Relaxed crystal structures

La4Ir2Sn3Ge2 (C2/m), relaxed in r2SCAN:
{"group": "C2/m", "cell": {"a": 14.42, "b": 4.578, "c": 10.89, "beta": 128.1}, "sites": [["La", "4i", 0.0696, 0, 0.738], ["La", "4i", 0.3321, 0, 0.7221], ["Ir", "4i", 0.2295, 0, 0.1304], ["Sn", "2a", 0, 0, 0], ["Sn", "4i", 0.3783, 0, 0.4494], ["Ge", "4i", 0.3422, 0, 0.0184]]}

Zr2SnGeTe2 (P4/nmm), relaxed in r2SCAN:
{"group": "P4/nmm", "origin": 2, "cell": {"a": 4.003, "c": 17.403}, "sites": [["Ge", "2a", 0.75, 0.25, 0], ["Sn", "2b", 0.75, 0.25, 0.5], ["Zr", "2c", 0.25, 0.25, 0.1213], ["Zr", "2c", 0.25, 0.25, 0.6343], ["Te", "2c", 0.25, 0.25, 0.3052], ["Te", "2c", 0.25, 0.25, 0.8159]]}

CsPt2SnGe (I4mm), relaxed in PBEsol:
{"group": "I4mm", "cell": {"a": 4.018, "c": 15.992}, "sites": [["Cs", "2a", 0, 0, 0.016], ["Pt", "4b", 0, 0.5, 0.2447], ["Sn", "2a", 0, 0, 0.3558], ["Ge", "2a", 0, 0, 0.654]]}

Ca5SnGeTe3 (Amm2), relaxed in r2SCAN:
{"group": "Amm2", "cell": {"a": 4.613, "b": 4.377, "c": 30.355}, "sites": [["Ge", "2a", 0, 0, 0.9726], ["Sn", "2a", 0, 0, 0.5317], ["Ca", "2b", 0.5, 0, 0.0473], ["Ca", "2b", 0.5, 0, 0.456], ["Ca", "2a", 0, 0, 0.6469], ["Ca", "2b", 0.5, 0, 0.2525], ["Ca", "2a", 0, 0, 0.8612], ["Te", "2b", 0.5, 0, 0.1488], ["Te", "2a", 0, 0, 0.7535], ["Te", "2b", 0.5, 0, 0.356]]}

Ca5Sn2Ge2Te3 (P4/mmm), relaxed in r2SCAN:
{"group": "P4/mmm", "cell": {"a": 4.488, "c": 17.319}, "sites": [["Sn", "2f", 0, 0.5, 0], ["Ge", "2g", 0, 0, 0.1233], ["Ca", "2h", 0.5, 0.5, 0.1407], ["Ca", "2g", 0, 0, 0.3119], ["Ca", "1d", 0.5, 0.5, 0.5], ["Te", "2h", 0.5, 0.5, 0.3181], ["Te", "1b", 0, 0, 0.5]]}

Th2SnGeTe2 (P4/nmm), relaxed in r2SCAN:
{"group": "P4/nmm", "origin": 2, "cell": {"a": 4.295, "c": 18.726}, "sites": [["Ge", "2a", 0.75, 0.25, 0], ["Sn", "2b", 0.75, 0.25, 0.5], ["Th", "2c", 0.25, 0.25, 0.1225], ["Th", "2c", 0.25, 0.25, 0.6369], ["Te", "2c", 0.25, 0.25, 0.3074], ["Te", "2c", 0.25, 0.25, 0.8178]]}

Th2SnGeTe2 (Pmm2), relaxed in r2SCAN:
{"group": "Pmm2", "cell": {"a": 4.284, "b": 18.563, "c": 4.329}, "sites": [["Ge", "1a", 0, 0, 0.525], ["Ge", "1c", 0.5, 0, 0.9294], ["Sn", "1b", 0, 0.5, 0.5087], ["Sn", "1d", 0.5, 0.5, 0.0096], ["Th", "2g", 0, 0.1198, 0.0099], ["Th", "2h", 0.5, 0.3644, 0.5093], ["Te", "2g", 0, 0.3057, 0.0096], ["Te", "2h", 0.5, 0.1831, 0.5093]]}
